Relaxed structures from a DFT study of C on Si's site near the interface of SiO2 on 4H-SiC(1-100)

They can include metastable forms and reference structures, such as a clean host or a free molecule. Learned potentials proposed many of the starting structures, and made any amorphous part.

A periodic cell (C81H4O69Si111, charge -1, net moment 1 μB), relaxed in r2SCAN:
265
Lattice="12.3112 0 0 0 10.0772 0 -0.1149 0.7693 25.09" pbc="T T T"
Si 7.63 5.168 0.197
Si 4.535 5.28 0.184
C 7.766 7.074 0.214
C 4.611 7.196 0.163
H 3.065 10.044 0.213
Si 1.484 5.296 0.326
C 1.496 7.188 0.252
Si 10.755 5.147 0.362
C 10.748 7.04 0.382
Si 3.034 2.784 1.136
C 9.159 4.544 1.134
C 6.08 4.579 1.057
Si 3.064 7.768 1.149
Si 6.168 7.776 1.07
Si 6.103 2.693 1.151
Si 9.189 2.699 1.239
Si 12.298 2.653 1.176
C -0.005 4.54 1.183
C 3.04 4.68 1.191
Si 9.219 7.762 1.212
Si 12.285 7.766 1.203
C 3.057 9.634 1.233
C 12.233 9.643 1.223
C 6.173 9.658 1.177
C 9.196 9.656 1.197
C 1.534 2.092 2.041
C 4.558 2.105 2.016
Si 1.505 0.199 2.067
Si 4.612 0.208 2.065
Si 7.67 0.194 2.111
Si 10.715 0.192 2.134
C 7.639 2.089 2.075
C 10.746 2.085 2.085
Si 6.116 5.219 2.888
Si 9.185 5.214 2.928
C 3.062 7.145 2.931
C 6.153 7.119 2.861
Si 12.285 5.206 2.962
Si 3.053 5.255 2.96
C 9.213 7.111 2.956
C 12.288 7.109 2.956
Si 1.518 2.711 3.83
Si 4.585 2.711 3.817
Si 7.656 2.706 3.845
C 1.516 4.602 3.848
C 4.59 4.604 3.811
C 7.649 4.593 3.803
C 10.732 4.594 3.822
Si 7.669 7.735 3.826
Si 1.518 7.754 3.839
Si 4.614 7.761 3.804
C 1.504 9.642 3.842
Si 10.736 2.705 3.853
Si 10.746 7.741 3.857
C 4.627 9.647 3.856
C 7.673 9.623 3.856
C 10.713 9.629 3.902
Si 3.063 0.189 4.719
Si 12.273 0.19 4.741
C 3.05 2.084 4.705
C 6.121 2.085 4.702
C 9.198 2.084 4.726
C 12.284 2.086 4.715
Si 6.179 0.196 4.781
Si 9.158 0.191 4.804
Si 1.508 5.231 5.626
Si 4.593 5.239 5.59
Si 7.662 5.217 5.595
Si 10.739 5.236 5.604
C 1.515 7.129 5.618
C 4.602 7.134 5.579
C 7.671 7.098 5.585
C 10.749 7.125 5.617
Si 3.054 2.704 6.479
Si 6.167 2.71 6.483
Si 9.168 2.711 6.514
Si 12.268 2.706 6.492
C 3.054 4.598 6.497
C 6.107 4.61 6.457
C 9.222 4.613 6.474
C 12.271 4.598 6.5
Si 3.069 7.75 6.487
Si 6.158 7.732 6.488
Si 9.189 7.73 6.504
Si 12.275 7.75 6.508
C 3.082 9.636 6.489
C 12.25 9.636 6.508
C 6.31 9.615 6.583
C 9.041 9.614 6.601
C 4.599 2.081 7.324
C 7.662 2.209 7.343
C 1.498 2.082 7.356
C 10.742 2.092 7.395
C 7.678 9.775 7.373
Si 1.508 10.267 7.377
Si 4.665 10.267 7.363
Si 10.68 10.274 7.404
Si 6.127 5.215 8.231
C 6.138 7.096 8.247
Si 3.058 5.223 8.282
Si 9.206 5.22 8.26
Si 12.26 5.225 8.283
C -0.036 7.119 8.29
C 3.063 7.117 8.271
C 9.219 7.102 8.271
C 7.677 9.613 8.937
Si 1.488 2.697 9.124
Si 4.601 2.703 9.07
Si 7.663 2.709 9.064
C 7.656 4.611 9.111
Si 1.515 7.743 9.15
Si 4.627 7.729 9.135
Si 7.675 7.732 9.122
C 4.598 9.612 9.115
Si 10.744 2.712 9.177
C 1.49 4.588 9.15
C 4.607 4.59 9.167
C 10.73 4.602 9.212
Si 10.728 7.746 9.177
C 1.502 9.629 9.153
C 10.756 9.634 9.169
C 3.054 2.046 9.907
C 6.115 2.072 9.94
Si 6.162 10.269 9.904
C 9.19 2.082 10.003
Si 3.066 10.228 9.994
Si 9.188 10.279 9.962
C -0.015 2.098 10.104
Si -0.027 10.272 10.071
Si 7.65 5.243 10.837
Si 1.485 5.234 10.914
C 1.521 7.125 10.931
C 4.666 7.112 10.925
C 7.684 7.138 10.927
Si 4.653 5.218 10.973
Si 10.717 5.257 11.013
C 10.715 7.15 10.991
Si 3.039 2.698 11.6
Si 6.075 2.676 11.683
C 3.036 4.586 11.742
C 6.165 9.678 11.693
Si 9.205 2.685 11.767
C 9.123 4.564 11.771
Si 3.115 7.695 11.77
Si -0.029 7.763 11.803
Si 6.182 7.808 11.804
C 3.08 9.567 11.782
C 9.205 9.694 11.779
Si -0.016 2.752 11.918
C -0.045 4.649 11.928
C 6.209 4.55 11.852
Si 9.172 7.821 11.851
C -0.018 9.625 11.872
C 1.614 2.048 12.64
C 4.523 2.089 12.575
C 7.604 2.118 12.612
Si 4.616 10.277 12.601
Si 7.652 10.332 12.627
C 10.729 2.085 12.7
Si 1.573 10.222 12.672
Si 10.749 10.291 12.749
O 8.702 4.937 13.15
O 3.28 6.923 13.231
O 12.248 7.108 13.311
Si 2.991 5.33 13.445
O 6.378 7.512 13.444
Si 7.155 4.439 13.506
O 8.975 7.575 13.493
Si 0.085 5.508 13.608
H 10.653 2.466 13.727
O 2.128 2.514 13.945
O 7.31 2.827 13.875
H 4.687 9.808 14.002
Si 3.774 2.766 14.108
O 1.565 5.242 14.197
O 1.727 9.719 14.21
O 7.611 9.735 14.154
O 4.005 4.395 14.324
Si 7.653 8.108 14.309
O 10.796 9.819 14.331
O 11.386 5.105 14.805
O 6.645 5.119 14.85
O 4.203 2.072 15.481
O 2.778 7.74 15.743
Si 1.75 9.002 15.65
O 7.644 7.837 15.911
O 0.222 8.529 15.944
Si 11.173 9.422 15.858
Si 11.334 4.705 16.367
Si 6.106 5.163 16.365
O 5.072 6.414 16.447
O 11.008 3.121 16.465
O 9.949 8.697 16.599
O 2.269 10.099 16.744
O 11.514 0.639 16.753
Si 3.982 7.529 16.822
Si 4.194 2.842 16.904
O 5.484 3.789 16.955
O 2.953 3.865 17.083
O 0.449 4.946 17.141
O 10.127 5.481 17.093
O 4.617 9.031 17.084
Si 8.495 8.368 17.222
O 7.418 5.277 17.257
Si 11.694 2.042 17.456
O 0.932 2.436 17.708
Si 3.579 10.154 17.709
Si 1.533 3.938 17.831
O 4.163 1.578 17.927
Si 8.792 5.551 18.007
O 7.771 9.654 17.957
O 3.256 7.105 18.216
O 8.659 7.161 18.333
O 11.033 2.126 18.922
O 8.888 4.381 19.148
O 3.182 9.599 19.183
O 1.818 4.344 19.37
Si 8.017 10.212 19.496
Si 3.335 8.021 19.554
O 9.59 9.795 19.621
O 7.892 1.798 19.779
O 4.818 7.785 20.143
Si 8.561 3.263 20.314
O 11.695 8.166 20.354
Si 11.284 2.165 20.524
O 2.086 7.614 20.471
O 7.011 9.326 20.469
Si 10.67 9.381 20.749
Si 1.212 4.347 20.87
O 11.535 0.649 21.049
O 0.206 3.087 20.997
O 9.912 2.806 21.089
O 0.393 5.744 21.059
Si 0.614 7.353 21.079
Si 6.108 8.077 21.071
O 6.934 6.685 21.239
O 7.785 4.191 21.434
O 2.437 4.152 21.947
O 9.673 8.986 21.949
Si 7.803 5.658 22.166
O 9.244 6.437 22.344
O 5.484 8.35 22.529
O 0.624 7.909 22.581
Si 9.378 7.899 23.078
O 2.936 8.973 23.125
Si 2.743 4.514 23.5
Si 4.474 8.932 23.629
O 7.316 5.477 23.714
Si 1.407 8.796 23.666
O 0.765 10.308 23.709
O 4.095 5.425 23.756
O 4.97 10.497 23.75
O 7.648 0.899 23.877
O 10.494 0.869 23.907
O 1.458 5.431 23.909
O 7.998 8.243 23.907
H 10.698 5.505 24.039
O 10.656 8.13 24.051
Si 11.979 1.04 24.593
Si 6.172 1.119 24.577
Si 9.071 1.207 24.623
O 2.858 3.266 24.572
O -0.093 2.659 24.78
O 5.96 2.73 24.756
O 9.084 2.83 24.823

A periodic cell (C81H4O69Si111, charge +1, net moment 1 μB), relaxed in r2SCAN:
265
Lattice="12.3112 0 0 0 10.0772 0 -0.1149 0.7693 25.09" pbc="T T T"
Si 7.621 5.167 0.182
Si 4.526 5.277 0.172
C 7.758 7.072 0.206
C 1.481 7.18 0.246
C 4.601 7.191 0.156
H 3.013 10.025 0.17
Si 1.476 5.29 0.316
Si 10.748 5.145 0.35
C 10.737 7.036 0.377
Si 6.094 2.693 1.137
Si 3.025 2.783 1.122
C 9.151 4.543 1.133
C 6.074 4.576 1.056
Si 3.049 7.76 1.126
Si 6.159 7.771 1.051
Si 9.183 2.7 1.228
Si 12.292 2.652 1.164
C 12.297 4.538 1.184
C 3.034 4.675 1.189
Si 9.208 7.76 1.199
Si 12.273 7.761 1.19
C 3.029 9.629 1.195
C 12.216 9.64 1.215
C 6.163 9.655 1.165
C 9.186 9.655 1.189
Si 1.488 0.195 2.044
Si 4.582 0.201 2.007
C 1.526 2.088 2.037
C 4.551 2.098 2.009
Si 7.661 0.191 2.091
Si 10.704 0.191 2.118
C 7.631 2.087 2.074
C 10.738 2.085 2.083
Si 3.043 5.247 2.948
Si 6.109 5.215 2.872
Si 9.18 5.216 2.914
C 3.045 7.135 2.921
C 6.145 7.115 2.857
Si 12.279 5.207 2.953
C 9.202 7.111 2.955
C 12.272 7.109 2.958
Si 1.513 2.709 3.815
Si 4.569 2.703 3.797
Si 7.65 2.714 3.825
Si 10.744 2.714 3.836
C 1.51 4.597 3.847
C 4.588 4.59 3.808
C 7.644 4.596 3.805
C 10.724 4.602 3.828
Si 1.505 7.748 3.825
Si 4.596 7.739 3.778
Si 7.66 7.73 3.813
Si 10.73 7.74 3.85
C 1.483 9.636 3.827
C 4.572 9.631 3.79
C 7.662 9.62 3.858
C 10.697 9.631 3.904
Si 3.034 0.182 4.694
Si 6.111 0.18 4.675
Si 12.265 0.192 4.727
C 3.045 2.077 4.703
C 6.122 2.064 4.694
C 9.197 2.095 4.72
C 12.28 2.088 4.717
Si 9.154 0.218 4.777
Si 1.507 5.228 5.616
Si 4.597 5.187 5.587
Si 7.665 5.209 5.589
Si 10.727 5.231 5.607
C 1.5 7.122 5.612
C 4.588 7.089 5.568
C 7.664 7.112 5.598
C 10.714 7.145 5.635
C 5.948 9.553 6.374
Si 6.148 2.616 6.471
Si -0.02 2.72 6.484
Si 3.048 2.702 6.47
Si 9.236 2.679 6.491
C 6.151 4.53 6.482
C 3.055 4.588 6.5
C 9.198 4.569 6.498
C 12.268 4.608 6.503
Si 3.051 7.731 6.481
Si 6.122 7.714 6.465
Si 12.271 7.743 6.51
Si 9.169 7.768 6.53
C 3.016 9.623 6.473
C 12.251 9.633 6.502
C 9.048 9.732 6.647
C 4.597 2.064 7.337
C 7.762 1.843 7.412
C 1.504 2.083 7.364
C 10.775 2.099 7.41
Si 1.492 10.267 7.383
Si 4.555 10.256 7.359
Si 10.77 10.298 7.436
C 8.036 0.321 7.577
Si 6.135 5.21 8.236
C 6.155 7.114 8.235
Si -0.037 5.234 8.288
Si 3.06 5.226 8.284
Si 9.221 5.22 8.268
C -0.027 7.126 8.294
C 3.068 7.12 8.269
C 9.229 7.114 8.273
C 7.731 9.737 8.922
Si 1.499 2.707 9.135
Si 4.597 2.719 9.083
Si 7.682 2.685 9.147
C 7.671 4.572 9.084
Si 4.63 7.732 9.137
Si 7.698 7.778 9.092
C 4.61 9.618 9.11
Si 10.773 2.735 9.2
C 1.499 4.595 9.156
C 4.616 4.602 9.166
C 10.741 4.618 9.22
Si 1.526 7.748 9.161
Si 10.749 7.748 9.194
C 1.514 9.636 9.159
C 10.778 9.643 9.185
C 3.064 2.055 9.917
Si 6.155 10.306 9.921
C 6.116 2.095 9.957
C 9.223 2.095 10.043
Si 3.075 10.235 10.012
Si 9.269 10.309 10.046
C -0.001 2.106 10.119
Si 0.003 10.281 10.103
Si 7.66 5.248 10.83
Si 1.496 5.245 10.928
C 1.532 7.136 10.938
C 4.675 7.124 10.92
C 7.696 7.172 10.887
Si 4.657 5.232 10.983
Si 10.735 5.271 11.032
C 10.728 7.163 10.997
Si 3.05 2.711 11.618
Si 6.079 2.697 11.716
C 3.047 4.598 11.748
C 6.182 9.694 11.686
Si 9.227 2.709 11.817
C 6.221 4.571 11.847
C 9.13 4.586 11.778
Si 3.127 7.706 11.78
Si -0.013 7.774 11.822
Si 6.19 7.821 11.798
C 3.094 9.578 11.79
C 9.227 9.707 11.812
Si 0.001 2.767 11.943
C -0.033 4.661 11.938
Si 9.186 7.83 11.86
C -0.001 9.636 11.89
C 4.533 2.101 12.586
C 7.616 2.135 12.627
Si 4.628 10.289 12.613
C 1.628 2.058 12.656
C 10.748 2.099 12.732
Si 1.591 10.23 12.7
Si 7.66 10.347 12.65
Si 10.777 10.303 12.794
O 8.701 4.966 13.147
O 3.303 6.933 13.23
O -0.06 7.115 13.32
O 6.392 7.516 13.423
Si 7.158 4.469 13.524
Si 3.006 5.343 13.461
O 8.975 7.578 13.485
Si 0.092 5.518 13.632
H 10.687 2.479 13.762
O 7.31 2.852 13.878
O 2.141 2.53 13.953
H 4.718 9.807 14.006
Si 3.786 2.776 14.134
O 1.578 5.256 14.199
O 1.75 9.716 14.223
O 7.609 9.734 14.159
O 4.023 4.404 14.323
Si 7.657 8.105 14.321
O 10.81 9.816 14.353
O 11.387 5.1 14.808
O 6.633 5.147 14.851
O 4.225 2.071 15.49
O 2.797 7.738 15.744
Si 1.766 8.998 15.673
O 7.648 7.83 15.911
O 0.236 8.522 15.947
Si 11.185 9.41 15.89
Si 11.345 4.695 16.379
Si 6.116 5.167 16.385
O 11.021 3.11 16.457
O 5.082 6.414 16.468
O 9.951 8.677 16.597
O 11.519 0.628 16.774
Si 3.988 7.527 16.842
O 2.282 10.099 16.756
Si 4.211 2.836 16.924
O 5.5 3.785 16.956
O 2.965 3.855 17.081
O 0.469 4.938 17.128
O 10.146 5.475 17.108
O 4.625 9.027 17.1
O 7.449 5.263 17.238
Si 8.498 8.359 17.235
Si 11.7 2.039 17.466
O 0.939 2.428 17.709
Si 3.59 10.15 17.732
Si 1.545 3.929 17.831
O 4.18 1.572 17.94
Si 8.807 5.541 18.017
O 7.769 9.647 17.952
O 3.246 7.103 18.224
O 8.659 7.151 18.339
O 11.032 2.132 18.926
O 8.89 4.375 19.159
O 3.184 9.594 19.2
O 1.821 4.338 19.368
Si 8.014 10.209 19.493
Si 3.329 8.014 19.566
O 9.586 9.788 19.614
O 7.89 1.791 19.779
O 4.812 7.77 20.152
Si 8.561 3.25 20.318
O 11.687 8.154 20.348
Si 11.282 2.157 20.528
O 2.081 7.608 20.483
O 7.008 9.319 20.465
Si 10.667 9.374 20.739
Si 1.208 4.337 20.863
O 0.207 3.075 21.004
O 11.534 10.716 21.047
O 9.909 2.792 21.099
O 0.388 5.731 21.059
Si 0.603 7.339 21.071
Si 6.109 8.07 21.064
O 6.937 6.681 21.241
O 7.783 4.178 21.441
O 2.436 4.143 21.941
O 9.67 8.982 21.945
Si 7.799 5.647 22.16
O 9.239 6.426 22.362
O 5.49 8.346 22.531
O 0.604 7.892 22.581
Si 9.372 7.896 23.068
O 2.924 8.96 23.122
Si 2.738 4.503 23.486
Si 1.393 8.786 23.647
Si 4.466 8.927 23.61
O 7.304 5.469 23.713
O 0.759 10.301 23.708
O 4.951 10.494 23.749
O 4.088 5.415 23.757
O 7.639 0.897 23.865
O 10.485 0.867 23.898
O 1.452 5.415 23.911
O 7.996 8.249 23.91
H 10.694 5.491 24.033
O 10.647 8.132 24.053
Si 11.969 1.036 24.576
Si 6.163 1.116 24.554
Si 9.062 1.206 24.603
O 2.855 3.258 24.57
O -0.102 2.655 24.778
O 5.955 2.726 24.752
O 9.074 2.828 24.821

A periodic cell (C81H4O69Si111, charge +1, net moment 1 μB), relaxed in r2SCAN:
265
Lattice="12.3112 0 0 0 10.0772 0 -0.1149 0.7693 25.09" pbc="T T T"
Si 7.628 5.17 0.181
Si 4.533 5.282 0.171
C 7.766 7.075 0.206
C 1.497 7.188 0.249
C 4.61 7.196 0.158
H 3.066 10.043 0.211
Si 10.758 5.148 0.348
Si 1.486 5.296 0.316
C 10.749 7.04 0.375
Si 6.101 2.698 1.139
Si 3.033 2.787 1.124
C 9.159 4.546 1.129
C 6.081 4.581 1.055
Si 3.064 7.767 1.135
Si 6.167 7.776 1.05
Si 9.191 2.702 1.226
Si 12.301 2.656 1.164
C -0.005 4.542 1.181
C 3.042 4.681 1.191
Si 9.219 7.762 1.196
Si 12.286 7.765 1.19
C 3.057 9.634 1.232
C 12.234 9.644 1.219
C 6.171 9.659 1.168
C 9.197 9.657 1.187
Si 4.613 0.21 2.048
C 1.534 2.093 2.038
C 4.559 2.107 2.013
Si 1.504 0.201 2.056
Si 7.67 0.195 2.084
Si 10.716 0.193 2.117
C 7.639 2.09 2.072
C 10.746 2.087 2.081
Si 6.114 5.22 2.87
Si 9.188 5.215 2.91
Si 3.051 5.257 2.949
C 3.063 7.147 2.931
C 6.153 7.12 2.857
Si 12.288 5.207 2.95
C 9.213 7.111 2.952
C 12.288 7.11 2.956
Si 1.518 2.713 3.817
Si 4.574 2.713 3.799
Si 7.656 2.71 3.826
Si 10.748 2.706 3.836
C 1.516 4.604 3.848
C 4.592 4.607 3.812
C 7.65 4.595 3.8
C 10.731 4.597 3.822
Si 7.669 7.733 3.8
Si 10.747 7.741 3.84
Si 1.518 7.755 3.831
Si 4.615 7.761 3.787
C 1.505 9.642 3.841
C 7.673 9.62 3.841
C 4.629 9.647 3.855
C 10.712 9.629 3.9
Si 3.061 0.191 4.711
Si 6.183 0.192 4.743
Si 12.276 0.192 4.734
C 3.049 2.086 4.704
C 6.12 2.081 4.697
C 9.201 2.08 4.724
C 12.286 2.087 4.714
Si 9.154 0.187 4.766
Si 1.509 5.232 5.618
Si 4.588 5.237 5.582
Si 7.662 5.216 5.577
Si 10.743 5.235 5.595
C 1.514 7.13 5.617
C 4.611 7.148 5.583
C 7.671 7.11 5.585
C 10.741 7.139 5.62
Si 6.107 2.716 6.447
Si 3.043 2.707 6.47
Si 9.231 2.717 6.479
Si 12.28 2.709 6.483
C 3.057 4.601 6.498
C 6.119 4.607 6.463
C 9.211 4.611 6.481
C 12.269 4.602 6.501
Si 6.157 7.713 6.484
Si 9.19 7.71 6.5
Si -0.029 7.751 6.512
Si 3.062 7.75 6.491
C 3.083 9.637 6.489
C 12.249 9.637 6.508
C 6.344 9.665 6.601
C 9.007 9.666 6.619
C 4.594 2.077 7.327
C 1.499 2.085 7.36
C 10.747 2.088 7.396
C 7.665 2.28 7.35
C 7.678 9.844 7.373
Si 1.508 10.27 7.384
Si 4.64 10.264 7.383
Si 10.706 10.271 7.425
Si 6.118 5.214 8.237
C 6.14 7.107 8.245
Si 3.052 5.224 8.285
Si 9.216 5.219 8.267
Si 12.266 5.227 8.286
C -0.035 7.12 8.292
C 3.062 7.118 8.273
C 9.218 7.115 8.268
C 7.676 9.665 8.896
Si 1.489 2.702 9.131
Si 4.593 2.707 9.081
Si 7.665 2.719 9.143
C 7.657 4.609 9.101
Si 4.614 7.727 9.148
Si 7.675 7.713 9.123
C 4.588 9.611 9.121
Si 10.755 2.716 9.188
C 1.491 4.59 9.154
C 4.608 4.593 9.169
C 10.73 4.606 9.214
Si 1.516 7.744 9.161
Si 10.742 7.744 9.191
C 1.503 9.631 9.156
C 10.766 9.633 9.176
C 3.055 2.049 9.913
C 6.114 2.07 9.949
Si 6.132 10.269 9.92
C 9.194 2.079 10.013
Si 3.057 10.23 10.012
Si 9.218 10.277 9.981
C -0.015 2.1 10.109
Si -0.016 10.274 10.09
Si 7.648 5.243 10.849
Si 1.485 5.237 10.926
C 1.522 7.128 10.936
C 4.665 7.114 10.926
C 7.684 7.155 10.913
Si 4.647 5.221 10.987
Si 10.724 5.259 11.027
C 10.716 7.152 10.992
Si 3.038 2.702 11.614
Si 6.069 2.679 11.711
C 3.036 4.59 11.747
C 6.167 9.679 11.691
Si 9.211 2.687 11.793
C 9.122 4.568 11.774
Si 3.113 7.698 11.782
Si -0.025 7.766 11.816
Si 6.175 7.811 11.813
C 3.08 9.57 11.789
C 9.206 9.697 11.778
Si -0.013 2.757 11.933
C 6.21 4.555 11.853
C -0.043 4.651 11.933
Si 9.18 7.826 11.861
C -0.015 9.628 11.879
C 1.615 2.049 12.649
C 4.521 2.091 12.583
C 7.606 2.119 12.619
Si 4.614 10.28 12.614
Si 7.653 10.332 12.638
C 10.732 2.087 12.711
Si 1.574 10.223 12.695
Si 10.757 10.292 12.77
O 8.699 4.94 13.146
O 3.29 6.925 13.232
O 12.241 7.107 13.314
O 6.383 7.506 13.436
Si 7.155 4.445 13.529
Si 2.994 5.334 13.46
O 8.969 7.569 13.486
Si 0.081 5.51 13.627
H 10.66 2.468 13.74
O 2.128 2.523 13.946
O 7.307 2.828 13.876
H 4.703 9.799 14.008
Si 3.773 2.768 14.13
O 1.565 5.247 14.197
O 1.735 9.712 14.219
O 7.608 9.726 14.151
O 4.013 4.397 14.32
Si 7.653 8.099 14.323
O 10.792 9.808 14.333
O 11.376 5.095 14.804
O 6.641 5.126 14.86
O 4.21 2.066 15.488
O 2.779 7.732 15.745
Si 1.75 8.994 15.669
O 7.641 7.828 15.914
O 0.219 8.519 15.936
Si 11.172 9.413 15.872
Si 11.329 4.695 16.375
Si 6.103 5.163 16.387
O 5.067 6.41 16.448
O 11.004 3.111 16.459
O 9.941 8.685 16.59
O 11.513 0.634 16.75
Si 3.978 7.524 16.835
O 2.265 10.094 16.754
Si 4.195 2.834 16.92
O 5.485 3.781 16.956
O 2.951 3.857 17.073
O 0.45 4.94 17.129
O 10.122 5.476 17.092
O 4.612 9.026 17.089
Si 8.493 8.362 17.235
O 7.42 5.275 17.264
Si 11.691 2.038 17.458
O 0.929 2.431 17.702
Si 3.576 10.146 17.725
Si 1.532 3.932 17.827
O 4.161 1.57 17.936
Si 8.794 5.545 18.017
O 7.766 9.65 17.953
O 3.25 7.097 18.223
O 8.66 7.156 18.34
O 11.029 2.121 18.922
O 8.892 4.376 19.156
O 3.177 9.589 19.195
O 1.815 4.341 19.363
Si 8.016 10.21 19.493
Si 3.33 8.011 19.564
O 9.588 9.787 19.613
O 7.892 1.793 19.779
O 4.813 7.774 20.153
Si 8.564 3.253 20.316
O 11.688 8.153 20.353
Si 11.284 2.156 20.523
O 2.083 7.603 20.482
O 7.011 9.322 20.466
Si 10.669 9.375 20.739
Si 1.208 4.338 20.862
O 0.208 3.075 20.998
O 11.536 10.716 21.047
O 9.912 2.794 21.095
O 0.388 5.732 21.065
Si 0.606 7.34 21.075
Si 6.112 8.072 21.063
O 6.94 6.682 21.238
O 7.788 4.181 21.441
O 2.436 4.144 21.94
O 9.671 8.987 21.946
Si 7.803 5.65 22.158
O 9.243 6.429 22.36
O 5.498 8.347 22.532
O 0.613 7.897 22.584
Si 9.377 7.899 23.067
O 2.935 8.963 23.12
Si 2.743 4.508 23.484
Si 1.405 8.791 23.648
Si 4.474 8.931 23.61
O 7.309 5.473 23.712
O 0.773 10.306 23.71
O 4.958 10.498 23.749
O 4.094 5.42 23.756
O 7.645 0.9 23.87
O 10.497 0.87 23.901
O 1.46 5.423 23.911
O 8.002 8.253 23.91
H 10.703 5.494 24.031
O 10.654 8.134 24.05
Si 11.983 1.04 24.578
Si 6.168 1.121 24.557
Si 9.072 1.208 24.602
O 2.861 3.264 24.571
O -0.092 2.659 24.778
O 5.959 2.731 24.753
O 9.082 2.83 24.819
